Relaxed structures from a DFT study of an adlayer of Cp on Al/Ni-terminated NiAl(110)

They can include metastable forms and reference structures, such as a clean host or a free molecule. Learned potentials proposed many of the starting structures, and made any amorphous part.

A slab (Al32C15H15Ni32), relaxed in rev-vdW-DF2 with the first 32 atoms held:
94
Lattice="9.9787 0 0 -3.3262 9.408 0 0 0 25" pbc="T T F"
Ni 0 0 6
Al 2.495 0 6
Ni 4.989 0 6
Al 7.484 0 6
Al -0.832 2.352 6
Ni 1.663 2.352 6
Al 4.158 2.352 6
Ni 6.652 2.352 6
Ni -1.663 4.704 6
Al 0.832 4.704 6
Ni 3.326 4.704 6
Al 5.821 4.704 6
Al -2.495 7.056 6
Ni 0 7.056 6
Al 2.495 7.056 6
Ni 4.989 7.056 6
Al 0.832 1.176 8.037
Ni 3.326 1.176 8.037
Al 5.821 1.176 8.037
Ni 8.316 1.176 8.037
Ni 0 3.528 8.037
Al 2.495 3.528 8.037
Ni 4.989 3.528 8.037
Al 7.484 3.528 8.037
Al -0.832 5.88 8.037
Ni 1.663 5.88 8.037
Al 4.158 5.88 8.037
Ni 6.653 5.88 8.037
Ni -1.663 8.232 8.037
Al 0.832 8.232 8.037
Ni 3.326 8.232 8.037
Al 5.821 8.232 8.037
Al 4.153 2.346 10.009
Ni 6.645 2.325 9.987
Al -0.816 2.378 10.03
Al 0.81 4.687 10.04
Ni 3.287 4.677 10.008
Al 5.821 4.703 10.03
Al 2.505 7.086 10.034
Al 4.146 9.389 10.047
Ni 0.033 0.014 10.069
Ni 4.997 0.004 10.14
Ni 1.667 2.379 10.071
Ni -1.669 4.738 10.127
Ni 4.994 7.044 10.074
Al -2.495 7.057 10.127
Ni -0.009 7.067 10.076
Al -0.839 9.398 10.079
Ni 3.35 1.23 11.943
Ni 8.334 1.195 11.894
Ni 4.947 3.488 11.917
Ni 1.661 5.891 11.869
Ni 0.002 3.527 12.034
Al 7.438 3.465 12.03
Al 4.106 5.817 12.021
Al 5.812 8.251 12.036
Ni 6.55 5.759 12.108
Al -0.788 5.898 12.141
Ni 3.349 8.211 12.082
Al 0.852 1.247 12.159
Al 5.832 1.234 12.184
Al 0.818 8.265 12.158
Ni -1.726 8.357 12.174
Al 2.527 3.541 12.285
H -0.32 3.893 13.921
C 6.344 6.588 14.032
C 7.019 7.908 14.018
C 7.357 5.587 14.123
C -1.539 7.67 14.131
C 0.572 3.288 14.18
C -1.305 6.224 14.197
C 3.068 8.235 14.283
C 6.812 0.184 14.439
H 7.842 0.528 14.452
H 7.165 4.581 14.5
H 2.111 4.896 14.504
H 5.35 6.446 14.453
H 3.695 7.377 14.512
C 1.633 8.224 14.478
H 6.574 8.778 14.503
C 1.836 3.845 14.6
H -0.896 8.382 14.638
C 4.539 0.141 14.707
C 5.673 0.992 14.66
H 1.057 7.317 14.652
H 3.525 0.501 14.846
H -0.428 1.386 14.759
C 0.472 1.994 14.777
H 5.665 2.066 14.834
H -0.531 5.809 14.851
C 2.462 2.898 15.44
C 1.625 1.774 15.552
H 3.434 3.021 15.916
H 1.82 0.889 16.158

A slab (Al32C15H15Ni32), relaxed in rev-vdW-DF2 with the first 32 atoms held:
94
Lattice="9.9787 0 0 -3.3262 9.408 0 0 0 25" pbc="T T F"
Ni 0 0 6
Al 2.495 0 6
Ni 4.989 0 6
Al 7.484 0 6
Al -0.832 2.352 6
Ni 1.663 2.352 6
Al 4.158 2.352 6
Ni 6.652 2.352 6
Ni -1.663 4.704 6
Al 0.832 4.704 6
Ni 3.326 4.704 6
Al 5.821 4.704 6
Al -2.495 7.056 6
Ni 0 7.056 6
Al 2.495 7.056 6
Ni 4.989 7.056 6
Al 0.832 1.176 8.037
Ni 3.326 1.176 8.037
Al 5.821 1.176 8.037
Ni 8.316 1.176 8.037
Ni 0 3.528 8.037
Al 2.495 3.528 8.037
Ni 4.989 3.528 8.037
Al 7.484 3.528 8.037
Al -0.832 5.88 8.037
Ni 1.663 5.88 8.037
Al 4.158 5.88 8.037
Ni 6.653 5.88 8.037
Ni -1.663 8.232 8.037
Al 0.832 8.232 8.037
Ni 3.326 8.232 8.037
Al 5.821 8.232 8.037
Al 4.15 2.348 10.009
Ni 6.643 2.326 9.987
Al -0.817 2.379 10.03
Al 0.809 4.688 10.04
Ni 3.286 4.679 10.008
Al 5.819 4.705 10.03
Al 2.503 7.087 10.035
Al 4.144 9.391 10.047
Ni 0.031 0.015 10.07
Ni 4.994 0.005 10.14
Ni 1.665 2.38 10.072
Ni -1.67 4.739 10.127
Ni 4.991 7.045 10.074
Ni -0.011 7.068 10.075
Al 7.482 7.059 10.127
Al -0.842 9.399 10.08
Ni 3.347 1.232 11.943
Ni 8.331 1.198 11.894
Ni 4.943 3.492 11.917
Ni 1.658 5.893 11.87
Ni -0.001 3.529 12.033
Al 7.436 3.468 12.028
Al 4.102 5.821 12.023
Al 5.807 8.254 12.037
Ni 6.547 5.76 12.107
Al -0.791 5.899 12.142
Ni 3.344 8.218 12.082
Al 0.85 1.249 12.161
Al 5.829 1.238 12.181
Al 0.815 8.267 12.158
Ni -1.73 8.357 12.176
Al 2.524 3.544 12.285
H -0.323 3.886 13.913
C 6.338 6.584 14.032
C 7.012 7.904 14.02
C 7.352 5.583 14.122
C -1.546 7.667 14.132
C 0.57 3.284 14.175
C -1.311 6.221 14.197
C 3.07 8.268 14.283
C 6.795 0.224 14.437
H 7.82 0.584 14.448
H 7.16 4.576 14.498
H 2.103 4.896 14.508
H 5.343 6.439 14.452
H 3.712 7.422 14.516
C 1.636 8.237 14.481
H 6.566 8.773 14.505
C 1.829 3.845 14.605
H -0.903 8.377 14.64
C 4.523 0.148 14.707
C 5.644 1.015 14.659
H -0.427 1.378 14.749
H 1.072 7.322 14.653
H 3.504 0.493 14.847
C 0.471 1.989 14.772
H 5.62 2.09 14.827
H -0.537 5.806 14.851
C 2.451 2.902 15.452
C 1.616 1.774 15.559
H 3.417 3.03 15.939
H 1.809 0.892 16.168

A slab (Al32C20H20Ni32), relaxed in rev-vdW-DF2 with the first 32 atoms held:
104
Lattice="9.9787 0 0 -3.3262 9.408 0 0 0 25" pbc="T T F"
Ni 0 0 6
Al 2.495 0 6
Ni 4.989 0 6
Al 7.484 0 6
Al -0.832 2.352 6
Ni 1.663 2.352 6
Al 4.158 2.352 6
Ni 6.652 2.352 6
Ni -1.663 4.704 6
Al 0.832 4.704 6
Ni 3.326 4.704 6
Al 5.821 4.704 6
Al -2.495 7.056 6
Ni 0 7.056 6
Al 2.495 7.056 6
Ni 4.989 7.056 6
Al 0.832 1.176 8.037
Ni 3.326 1.176 8.037
Al 5.821 1.176 8.037
Ni 8.316 1.176 8.037
Ni 0 3.528 8.037
Al 2.495 3.528 8.037
Ni 4.989 3.528 8.037
Al 7.484 3.528 8.037
Al -0.832 5.88 8.037
Ni 1.663 5.88 8.037
Al 4.158 5.88 8.037
Ni 6.653 5.88 8.037
Ni -1.663 8.232 8.037
Al 0.832 8.232 8.037
Ni 3.326 8.232 8.037
Al 5.821 8.232 8.037
Al 2.451 0.008 10.022
Al 4.141 2.402 10.041
Al 9.124 2.39 10.022
Al 0.778 4.703 10.041
Al 5.777 4.712 10.022
Al -2.512 7.107 10.042
Al 2.472 7.094 10.022
Al 4.104 9.407 10.042
Ni 4.961 0.032 10.058
Ni 9.939 0.016 10.058
Ni 1.632 2.376 10.091
Ni 6.619 2.372 10.092
Ni 3.286 4.719 10.058
Ni 8.287 4.736 10.058
Ni -0.033 7.076 10.091
Ni 4.958 7.079 10.092
Ni 3.275 1.211 11.866
Ni 8.264 1.212 11.866
Ni 1.612 5.915 11.866
Ni 6.601 5.915 11.866
Ni -0.07 3.519 12.028
Ni 4.974 3.595 12.028
Ni 3.255 8.222 12.028
Ni -1.678 8.302 12.028
Al 0.753 1.185 12.142
Al 7.449 3.598 12.141
Al 4.079 5.888 12.143
Al 0.796 8.302 12.141
Al 5.763 1.218 12.18
Al 2.434 3.566 12.178
Al -0.889 5.923 12.18
Al 5.76 8.271 12.179
H -0.018 3.205 13.893
H 5.286 3.648 13.891
H 3.308 7.91 13.89
H -1.366 8.355 13.892
C -0.808 3.986 14.027
C 4.287 4.131 14.026
C 2.518 8.69 14.026
C -2.366 8.839 14.027
C 6.182 0.627 14.435
H 7.21 0.977 14.38
H 3.143 2.279 14.378
C 3.132 3.365 14.436
C -0.471 5.33 14.436
H 0.557 5.681 14.38
H 6.469 6.986 14.377
C 6.457 8.072 14.434
C 0.811 0.729 14.626
C 7.896 3.694 14.622
C 4.137 5.432 14.621
C 1.244 8.397 14.623
H 1.575 1.497 14.657
H 7.425 2.717 14.651
H 4.902 6.199 14.651
H 0.774 7.42 14.652
C 5.17 1.086 15.311
C 2.36 4.166 15.309
C -1.483 5.791 15.31
C 5.685 8.871 15.31
C 4.183 0.097 15.407
C 9.615 0.724 15.408
C 7.508 4.802 15.405
C 2.962 5.428 15.404
H 5.158 2.047 15.821
H 1.449 3.858 15.819
H -1.496 6.753 15.82
H 4.774 8.561 15.819
H 3.271 0.161 15.999
H 9.25 1.562 16
H 6.595 4.868 15.995
H 2.597 6.267 15.995

A slab (Al32C20H20Ni32), relaxed in rev-vdW-DF2 with the first 32 atoms held:
104
Lattice="9.9787 0 0 -3.3262 9.408 0 0 0 25" pbc="T T F"
Ni 0 0 6
Al 2.495 0 6
Ni 4.989 0 6
Al 7.484 0 6
Al -0.832 2.352 6
Ni 1.663 2.352 6
Al 4.158 2.352 6
Ni 6.652 2.352 6
Ni -1.663 4.704 6
Al 0.832 4.704 6
Ni 3.326 4.704 6
Al 5.821 4.704 6
Al -2.495 7.056 6
Ni 0 7.056 6
Al 2.495 7.056 6
Ni 4.989 7.056 6
Al 0.832 1.176 8.037
Ni 3.326 1.176 8.037
Al 5.821 1.176 8.037
Ni 8.316 1.176 8.037
Ni 0 3.528 8.037
Al 2.495 3.528 8.037
Ni 4.989 3.528 8.037
Al 7.484 3.528 8.037
Al -0.832 5.88 8.037
Ni 1.663 5.88 8.037
Al 4.158 5.88 8.037
Ni 6.653 5.88 8.037
Ni -1.663 8.232 8.037
Al 0.832 8.232 8.037
Ni 3.326 8.232 8.037
Al 5.821 8.232 8.037
Al 2.531 0.015 10.041
Al -0.815 2.324 10.039
Ni 1.673 2.327 10.046
Al 4.166 2.323 10.034
Al 0.861 4.7 9.973
Ni 3.376 4.724 10.045
Al 5.858 4.708 10.046
Ni -0.019 7.04 10.039
Al 2.512 7.047 10.037
Al 7.47 7.027 10.028
Ni 6.695 2.34 10.089
Ni -1.642 4.697 10.065
Ni 4.989 7.002 10.146
Ni -3.308 9.399 10.059
Ni 1.692 9.402 10.143
Al 4.188 9.388 10.059
Ni 4.992 3.533 11.877
Ni 0.064 3.574 11.856
Ni 1.661 5.815 11.907
Ni -1.652 8.213 11.863
Ni 8.35 1.176 12.019
Al 2.51 3.512 12.024
Ni 6.639 5.903 12.022
Ni 3.325 8.186 11.967
Ni 3.394 1.159 12.074
Al 0.839 8.145 12.096
Al 5.859 8.251 12.145
Al 0.87 1.178 12.163
Al 5.869 1.198 12.156
Al 7.536 3.539 12.171
Al -0.8 5.844 12.193
Al 4.09 5.853 12.518
H 8.17 1.33 13.817
H 6.487 6.089 13.797
C 7.384 5.417 13.948
C 9.161 0.804 13.965
C 0.184 9.266 14.195
C 4.127 1.147 14.262
H -0.884 9.091 14.274
H 0.403 2.653 14.357
H 6.281 3.543 14.427
H 4.46 4.267 14.365
C 1.202 8.273 14.365
C 5.539 0.925 14.485
C 0.301 1.575 14.492
H 3.607 2.073 14.499
C 7.233 4.067 14.451
H 1.055 7.211 14.536
C 2.435 8.94 14.549
H 1.811 4.679 14.616
C -1.402 5.943 14.559
H -1.14 6.998 14.553
H 5.145 8.144 14.595
C 5.893 8.933 14.636
C 4.018 5.232 14.663
H 6.244 1.674 14.836
H 3.362 8.449 14.828
C 2.624 5.194 15.128
C 8.273 3.829 15.379
C -0.886 4.959 15.435
C 0.928 0.807 15.489
C -3.028 8.959 15.557
C 4.731 5.995 15.688
H 5.808 6.131 15.744
H 8.409 2.92 15.963
H 1.759 1.139 16.11
H -0.005 5.065 16.063
H -2.758 8.145 16.229
C 2.523 5.945 16.276
C 3.826 6.444 16.62
H 1.614 6.159 16.839
H 4.056 7.062 17.488

A slab (Al32C20H20Ni32), relaxed in rev-vdW-DF2 with the first 32 atoms held:
104
Lattice="9.9787 0 0 -3.3262 9.408 0 0 0 25" pbc="T T F"
Ni 0 0 6
Al 2.495 0 6
Ni 4.989 0 6
Al 7.484 0 6
Al -0.832 2.352 6
Ni 1.663 2.352 6
Al 4.158 2.352 6
Ni 6.652 2.352 6
Ni -1.663 4.704 6
Al 0.832 4.704 6
Ni 3.326 4.704 6
Al 5.821 4.704 6
Al -2.495 7.056 6
Ni 0 7.056 6
Al 2.495 7.056 6
Ni 4.989 7.056 6
Al 0.832 1.176 8.037
Ni 3.326 1.176 8.037
Al 5.821 1.176 8.037
Ni 8.316 1.176 8.037
Ni 0 3.528 8.037
Al 2.495 3.528 8.037
Ni 4.989 3.528 8.037
Al 7.484 3.528 8.037
Al -0.832 5.88 8.037
Ni 1.663 5.88 8.037
Al 4.158 5.88 8.037
Ni 6.653 5.88 8.037
Ni -1.663 8.232 8.037
Al 0.832 8.232 8.037
Ni 3.326 8.232 8.037
Al 5.821 8.232 8.037
Al 2.53 0.014 10.041
Al -0.818 2.323 10.041
Ni 1.673 2.324 10.046
Al 4.165 2.323 10.034
Al 0.86 4.7 9.974
Ni 3.376 4.726 10.046
Al 5.858 4.708 10.047
Ni -0.019 7.042 10.04
Al 2.511 7.046 10.033
Al 7.471 7.027 10.028
Ni 6.692 2.339 10.091
Ni -1.642 4.696 10.066
Ni 4.992 7.004 10.143
Ni -3.31 9.397 10.061
Ni 1.689 9.401 10.14
Al 4.186 9.388 10.056
Ni 4.99 3.532 11.876
Ni 0.063 3.572 11.856
Ni 1.662 5.819 11.907
Ni -1.652 8.213 11.865
Ni 8.338 1.172 12.02
Al 2.506 3.514 12.021
Ni 6.642 5.906 12.022
Ni 3.324 8.182 11.957
Ni 3.389 1.162 12.075
Al 0.843 8.146 12.1
Al 0.862 1.179 12.16
Al 5.863 1.193 12.158
Al 7.535 3.537 12.172
Al -0.798 5.843 12.192
Al 5.856 8.25 12.151
Al 4.09 5.852 12.516
H 8.148 1.313 13.819
H 6.498 6.1 13.799
C 7.391 5.421 13.949
C 9.136 0.781 13.963
C 4.063 1.152 14.246
C 0.152 9.255 14.183
H -0.914 9.057 14.251
H 0.393 2.617 14.37
H 6.27 3.558 14.417
C 7.229 4.069 14.441
H 4.445 4.247 14.358
C 1.189 8.287 14.38
C 5.476 0.962 14.497
C 0.282 1.539 14.496
H 3.519 2.063 14.491
H 1.065 7.222 14.55
H 1.8 4.679 14.602
C -1.392 5.932 14.566
H -1.118 6.984 14.566
H 5.102 8.122 14.579
C 5.859 8.903 14.623
C 2.402 8.986 14.584
C 4.011 5.214 14.658
H 6.159 1.73 14.852
H 3.338 8.521 14.874
C 2.615 5.188 15.117
C 8.266 3.815 15.37
C -0.885 4.939 15.435
C 0.902 0.758 15.489
C -3.063 8.914 15.546
C 4.725 5.972 15.686
H 5.803 6.099 15.746
H 8.393 2.901 15.947
H 1.734 1.078 16.114
H -0.004 5.032 16.064
H -2.8 8.094 16.214
C 2.514 5.941 16.264
C 3.82 6.429 16.614
H 1.605 6.162 16.823
H 4.051 7.047 17.482

A slab (Al32C25H25Ni32), relaxed in rev-vdW-DF2 with the first 32 atoms held:
114
Lattice="9.9787 0 0 -3.3262 9.408 0 0 0 25" pbc="T T F"
Ni 0 0 6
Al 2.495 0 6
Ni 4.989 0 6
Al 7.484 0 6
Al -0.832 2.352 6
Ni 1.663 2.352 6
Al 4.158 2.352 6
Ni 6.652 2.352 6
Ni -1.663 4.704 6
Al 0.832 4.704 6
Ni 3.326 4.704 6
Al 5.821 4.704 6
Al -2.495 7.056 6
Ni 0 7.056 6
Al 2.495 7.056 6
Ni 4.989 7.056 6
Al 0.832 1.176 8.037
Ni 3.326 1.176 8.037
Al 5.821 1.176 8.037
Ni 8.316 1.176 8.037
Ni 0 3.528 8.037
Al 2.495 3.528 8.037
Ni 4.989 3.528 8.037
Al 7.484 3.528 8.037
Al -0.832 5.88 8.037
Ni 1.663 5.88 8.037
Al 4.158 5.88 8.037
Ni 6.653 5.88 8.037
Ni -1.663 8.232 8.037
Al 0.832 8.232 8.037
Ni 3.326 8.232 8.037
Al 5.821 8.232 8.037
Ni 4.987 0.005 10.036
Al 7.507 0.054 10.026
Al 9.12 2.336 10.04
Al 4.137 2.365 10.001
Al 0.831 4.685 10.001
Al 5.808 4.716 10.039
Ni 8.312 4.704 10.044
Al -2.475 7.078 10.04
Al 2.511 7.053 9.998
Al -0.86 9.361 10.029
Ni 1.62 2.286 10.095
Ni 6.631 2.372 10.086
Ni 3.33 4.711 10.104
Ni -0.003 7.052 10.053
Ni 5.035 7.121 10.093
Ni 9.975 -0.001 10.267
Ni 3.328 1.129 11.833
Ni 3.329 8.272 11.832
Ni -0.017 3.544 11.901
Ni 4.951 3.503 11.939
Ni 1.644 5.873 11.858
Ni 6.694 5.889 11.909
Ni 8.325 1.202 12.015
Ni -1.663 8.206 12.022
Al 2.446 3.485 12.104
Al 4.21 5.955 12.116
Al 5.8 1.187 12.173
Al 7.428 3.551 12.19
Al -0.777 5.863 12.195
Al 0.872 8.205 12.166
Al 0.818 1.196 12.403
Al 5.836 8.224 12.442
H 2.346 5.738 13.642
H 4.625 3.561 13.672
H 8.576 1.134 13.823
C 3.503 3.879 13.846
C 7.583 1.667 13.936
C 3.421 5.4 13.923
H -1.883 8.253 13.867
C -0.885 7.745 13.976
H 2.255 1.545 14.068
H 4.402 7.735 14.122
H 0.739 3.812 14.308
H 6.12 5.641 14.332
H 2.993 9.267 14.344
H 3.717 0.148 14.351
C 6.433 0.937 14.437
C 0.288 8.474 14.415
C 1.249 1.596 14.529
C 7.55 2.955 14.59
H 8.382 3.655 14.585
H -1.614 5.73 14.622
C -0.791 6.438 14.581
C 5.411 7.794 14.575
C 0.796 2.933 14.953
C 5.989 6.505 14.989
C 3.338 3.446 15.234
C 3.51 5.708 15.341
C 1.002 7.649 15.312
C 5.816 1.729 15.427
C 0.36 6.41 15.397
C 6.475 2.963 15.501
H 3.33 2.416 15.576
C 1.15 0.781 15.73
H 3.49 6.707 15.772
C 5.403 8.593 15.799
H -1.828 9.167 15.83
H 8.295 0.173 15.904
H 1.89 7.953 15.862
H 0.692 5.566 15.998
H 4.994 1.402 16.061
C 3.408 4.541 16.092
H 6.206 3.786 16.16
C 0.365 2.858 16.264
C 6.378 6.592 16.311
C 0.615 1.542 16.752
H -0.099 3.661 16.837
C 5.978 7.865 16.82
H 6.903 5.824 16.881
H 3.371 4.489 17.181
H 0.412 1.194 17.764
H 6.115 8.206 17.846

A slab (Al32C25H25Ni32), relaxed in rev-vdW-DF2 with the first 32 atoms held:
114
Lattice="9.9787 0 0 -3.3262 9.408 0 0 0 25" pbc="T T F"
Ni 0 0 6
Al 2.495 0 6
Ni 4.989 0 6
Al 7.484 0 6
Al -0.832 2.352 6
Ni 1.663 2.352 6
Al 4.158 2.352 6
Ni 6.652 2.352 6
Ni -1.663 4.704 6
Al 0.832 4.704 6
Ni 3.326 4.704 6
Al 5.821 4.704 6
Al -2.495 7.056 6
Ni 0 7.056 6
Al 2.495 7.056 6
Ni 4.989 7.056 6
Al 0.832 1.176 8.037
Ni 3.326 1.176 8.037
Al 5.821 1.176 8.037
Ni 8.316 1.176 8.037
Ni 0 3.528 8.037
Al 2.495 3.528 8.037
Ni 4.989 3.528 8.037
Al 7.484 3.528 8.037
Al -0.832 5.88 8.037
Ni 1.663 5.88 8.037
Al 4.158 5.88 8.037
Ni 6.653 5.88 8.037
Ni -1.663 8.232 8.037
Al 0.832 8.232 8.037
Ni 3.326 8.232 8.037
Al 5.821 8.232 8.037
Ni 4.979 0.015 10.04
Al 7.488 0.042 10.034
Al 4.147 2.374 10.021
Al 0.81 4.696 10.011
Ni 3.288 4.668 10.031
Al 5.798 4.71 10.03
Al 2.492 7.066 9.961
Ni 5.039 7.135 10.033
Ni 1.635 2.331 10.149
Al 9.124 2.345 10.057
Ni 6.619 2.376 10.086
Ni 8.296 4.706 10.069
Al -2.483 7.079 10.055
Ni -0.011 7.068 10.06
Al -0.865 9.389 10.054
Ni 9.964 0.009 10.268
Ni 1.671 5.917 11.838
Ni 3.284 8.209 11.849
Ni 3.34 1.194 11.868
Ni 0.003 3.581 11.931
Al 4.139 5.935 11.918
Ni 6.633 5.885 11.919
Ni 8.289 1.167 11.997
Ni 4.92 3.568 11.993
Ni -1.695 8.222 12.03
Al 5.802 1.185 12.185
Al 7.415 3.542 12.175
Al 2.486 3.601 12.243
Al -0.788 5.88 12.193
Al 0.855 8.232 12.182
Al 0.8 1.208 12.359
Al 5.774 8.197 12.493
H 8.584 1.159 13.805
H 4.787 3.838 13.772
C 7.561 1.651 13.872
H -1.88 8.29 13.881
C 3.664 3.807 14.047
C -0.897 7.753 13.97
H 2.136 1.562 14.138
H 4.246 7.519 14.143
H 0.77 3.863 14.243
H 6.091 5.54 14.178
H 3.132 6.024 14.262
H 3.778 0.081 14.404
C 1.074 1.609 14.436
H 8.311 3.699 14.42
C 0.301 8.414 14.436
H 3.085 9.205 14.414
C 6.531 0.87 14.542
C 7.512 2.966 14.505
H -1.7 5.753 14.544
C -0.834 6.405 14.486
C 5.255 7.627 14.578
C 3.283 5.063 14.745
C 0.615 2.951 14.825
C 5.973 6.373 14.877
H 3.861 1.77 14.985
C 3.603 2.808 15.128
C 0.326 6.295 15.283
C 1.016 7.507 15.254
C 0.808 0.774 15.598
C 6.037 1.625 15.609
C 6.592 2.915 15.56
H -2.223 9.145 15.712
H 0.637 5.41 15.825
H 1.953 7.72 15.77
C 5.231 8.337 15.855
H 4.727 9.278 16.04
C 0.07 2.881 16.086
C 3.056 4.801 16.067
H 6.349 3.725 16.242
C 6.422 6.414 16.177
C 3.259 3.4 16.309
H 5.355 1.263 16.375
C 0.199 1.541 16.567
H -0.392 3.698 16.641
H 7.043 5.671 16.675
H 2.761 5.534 16.818
C 5.927 7.609 16.792
H 3.133 2.894 17.266
H -0.123 1.191 17.547
H 6.088 7.894 17.831

A slab (Al32C25H25Ni32), relaxed in rev-vdW-DF2 with the first 32 atoms held:
114
Lattice="9.9787 0 0 -3.3262 9.408 0 0 0 25" pbc="T T F"
Ni 0 0 6
Al 2.495 0 6
Ni 4.989 0 6
Al 7.484 0 6
Al -0.832 2.352 6
Ni 1.663 2.352 6
Al 4.158 2.352 6
Ni 6.652 2.352 6
Ni -1.663 4.704 6
Al 0.832 4.704 6
Ni 3.326 4.704 6
Al 5.821 4.704 6
Al -2.495 7.056 6
Ni 0 7.056 6
Al 2.495 7.056 6
Ni 4.989 7.056 6
Al 0.832 1.176 8.037
Ni 3.326 1.176 8.037
Al 5.821 1.176 8.037
Ni 8.316 1.176 8.037
Ni 0 3.528 8.037
Al 2.495 3.528 8.037
Ni 4.989 3.528 8.037
Al 7.484 3.528 8.037
Al -0.832 5.88 8.037
Ni 1.663 5.88 8.037
Al 4.158 5.88 8.037
Ni 6.653 5.88 8.037
Ni -1.663 8.232 8.037
Al 0.832 8.232 8.037
Ni 3.326 8.232 8.037
Al 5.821 8.232 8.037
Al 4.187 2.326 10.046
Ni -1.627 4.673 10.04
Al 0.874 4.709 10.012
Al 5.841 4.699 10.004
Ni -0.023 7.017 10.008
Al 2.484 7.005 10.032
Ni 0.01 0.041 10.055
Ni 5.003 0.001 10.054
Al 7.495 0.015 10.063
Al -0.81 2.36 10.09
Ni 1.727 2.387 10.108
Ni 6.688 2.355 10.132
Ni 3.339 4.691 10.128
Ni 4.962 6.986 10.068
Al -2.5 7.099 10.05
Al -0.84 9.387 10.075
Ni 5.05 3.582 11.896
Ni 6.611 5.865 11.906
Ni 3.304 8.135 11.893
Ni 3.377 1.114 12.009
Ni 0.099 3.663 11.975
Al -0.93 5.938 12.005
Al 0.819 8.154 11.976
Al 5.787 8.244 11.981
Al 0.858 1.188 12.075
Ni 8.361 1.176 12.123
Ni 1.66 5.86 12.077
Al 5.825 1.123 12.166
Al 2.615 3.487 12.24
Al 7.55 3.56 12.221
Ni -1.674 8.243 12.236
Al 4.147 5.861 12.567
H 3.514 0.756 13.749
H -0.027 3.872 13.747
C 1.04 4.284 13.744
H 6.132 6.212 13.823
C 4.631 0.913 13.983
C 7.967 1.583 14.158
C 1.206 5.645 14.248
H 0.415 6.391 14.239
H 6.978 8.257 14.205
H 7.161 0.839 14.253
H 6.581 3.341 14.326
C -1.914 8.146 14.348
C 7.604 2.985 14.442
C 5.164 6.198 14.415
H 1.86 8.127 14.355
H 4.563 8.393 14.397
H 1.991 2.403 14.524
C 2.028 3.485 14.469
H -1.957 5.897 14.605
H 4.434 3.024 14.7
C 1.829 9.151 14.721
C 4.747 2.016 14.939
C 9.113 1.325 14.997
C -1.612 6.853 14.989
C 4.872 7.531 14.983
H 9.587 0.358 15.114
H 1.828 0.801 15.208
C 2.15 5.613 15.303
C -1.383 9.134 15.29
C 8.47 3.466 15.437
C 2.62 4.314 15.448
H 5.754 4.336 15.599
C 5.422 5.366 15.606
C -0.581 2.452 15.76
H -1.566 4.438 15.92
H 2.436 6.463 15.919
C 5.56 0.156 15.967
C 5.299 1.559 16.107
H 3.315 3.981 16.213
C -0.955 7.07 16.173
C 4.937 7.47 16.35
C -0.821 8.49 16.362
H 0.22 2.541 16.493
C 5.288 6.128 16.734
H 2.67 8.924 16.73
H -0.593 6.308 16.865
H 5.548 2.162 16.981
H 4.762 8.298 17.036
H -0.369 8.972 17.228
H 5.437 5.783 17.758

A slab (Al32C30H30Ni32), relaxed in rev-vdW-DF2 with the first 32 atoms held:
124
Lattice="9.9787 0 0 -3.3262 9.408 0 0 0 25" pbc="T T F"
Ni 0 0 6
Al 2.495 0 6
Ni 4.989 0 6
Al 7.484 0 6
Al -0.832 2.352 6
Ni 1.663 2.352 6
Al 4.158 2.352 6
Ni 6.652 2.352 6
Ni -1.663 4.704 6
Al 0.832 4.704 6
Ni 3.326 4.704 6
Al 5.821 4.704 6
Al -2.495 7.056 6
Ni 0 7.056 6
Al 2.495 7.056 6
Ni 4.989 7.056 6
Al 0.832 1.176 8.037
Ni 3.326 1.176 8.037
Al 5.821 1.176 8.037
Ni 8.316 1.176 8.037
Ni 0 3.528 8.037
Al 2.495 3.528 8.037
Ni 4.989 3.528 8.037
Al 7.484 3.528 8.037
Al -0.832 5.88 8.037
Ni 1.663 5.88 8.037
Al 4.158 5.88 8.037
Ni 6.653 5.88 8.037
Ni -1.663 8.232 8.037
Al 0.832 8.232 8.037
Ni 3.326 8.232 8.037
Al 5.821 8.232 8.037
Ni 1.695 2.339 10.003
Al 4.199 2.381 9.974
Al 0.835 4.678 10.023
Ni 0.038 7.04 10.037
Al 2.529 7.067 10.03
Al -0.864 9.36 10.009
Ni 1.628 9.367 10.041
Al -0.797 2.362 10.06
Ni 6.697 2.417 10.084
Ni 3.338 4.741 10.093
Al 5.816 4.711 10.078
Ni 8.32 4.651 10.108
Al -2.468 7.058 10.068
Ni 6.61 9.322 10.117
Al 4.14 9.378 10.065
Ni 4.991 7.07 10.205
Ni 3.347 1.205 11.78
Ni 8.322 1.188 11.905
Ni 1.679 5.907 11.894
Ni 6.705 5.891 11.936
Al 0.818 1.171 11.991
Al 5.833 1.161 11.966
Ni 4.94 3.457 12.011
Al -0.817 5.878 12.045
Al 2.509 3.495 12.062
Ni 0.123 3.568 12.085
Ni 3.235 8.179 12.091
Ni -1.533 8.256 12.093
Al 0.845 8.225 12.174
Al 4.168 5.829 12.299
Al 7.529 3.526 12.392
Al 5.837 8.191 12.408
H 5.572 3.323 13.721
H 3.832 8.734 13.828
C 1.116 3.69 13.938
C -0.539 8.673 13.948
H 2.119 1.417 14.037
H 2.195 3.311 14.032
C 4.611 3.812 14.042
H 0.541 9.067 13.987
H 1.732 5.875 14.054
C 2.757 8.613 14.12
H 5.516 1.414 14.183
H -2.97 8.899 14.185
H 8.713 3.265 14.325
H 5.624 5.791 14.264
H 8.357 1.266 14.388
C 5.962 8.616 14.44
C 2.143 0.464 14.548
C 7.702 3.72 14.479
H -1.634 5.891 14.48
C 1.256 5.028 14.556
C 4.804 5.147 14.586
C 5.504 0.436 14.664
C 8.614 0.398 14.992
H 0.263 1.839 14.975
H 3.646 2.028 14.997
C 0.527 2.883 15.043
C 3.894 3.078 15.046
C 7.942 5.056 15.04
H -0.073 6.753 15.015
C -0.543 7.718 15.064
H 3.045 6.673 15.177
C 2.648 7.671 15.211
H 6.795 1.957 15.585
C 7.088 2.992 15.602
H 6.559 6.767 15.573
C 6.056 7.716 15.591
C 1.875 0.236 15.874
C 0.9 4.97 15.874
C 4.286 5.15 15.892
C 5.127 0.232 15.974
C 0.448 3.642 16.172
C 3.715 3.892 16.157
C -1.078 8.302 16.181
C 8.383 0.219 16.331
C 2.1 8.286 16.31
C 7.611 5.07 16.368
H 1.438 0.944 16.575
H 4.706 0.979 16.645
H 0.955 5.787 16.591
H 4.365 5.974 16.596
C 7.059 3.79 16.71
C 5.536 8.323 16.7
H 7.912 0.927 17.008
H 0.071 3.303 17.137
H 3.253 3.588 17.095
H 7.715 5.91 17.053
H -1.151 7.848 17.169
H 1.942 7.833 17.289
H 6.691 3.5 17.696
H 5.511 7.906 17.708
